Relaxed crystal structures

TiSi2 (Fddd), relaxed in revTPSS:
{"group": "Fddd", "origin": 1, "cell": {"a": 8.164, "b": 4.756, "c": 8.513}, "sites": [["Ti", "8a", 0, 0, 0], ["Si", "16e", 0.3368, 0, 0]]}

TiSi2 (Cmcm), relaxed in revTPSS:
{"group": "Cmcm", "cell": {"a": 3.518, "b": 13.305, "c": 3.56}, "sites": [["Ti", "4c", 0, 0.102, 0.25], ["Si", "4c", 0, 0.4397, 0.25], ["Si", "4c", 0, 0.7504, 0.25]]}

Ti5Sn (P21/m), relaxed in r2SCAN:
{"group": "P2_1/m", "cell": {"a": 5.68, "b": 4.763, "c": 8.996, "beta": 118.12}, "sites": [["Sn", "2e", 0.1721, 0.25, 0.8948], ["Ti", "2e", 0.68, 0.25, 0.9039], ["Ti", "2e", 0.1837, 0.25, 0.2449], ["Ti", "2e", 0.6806, 0.25, 0.2414], ["Ti", "2e", 0.1812, 0.25, 0.5658], ["Ti", "2e", 0.6717, 0.25, 0.5655]]}
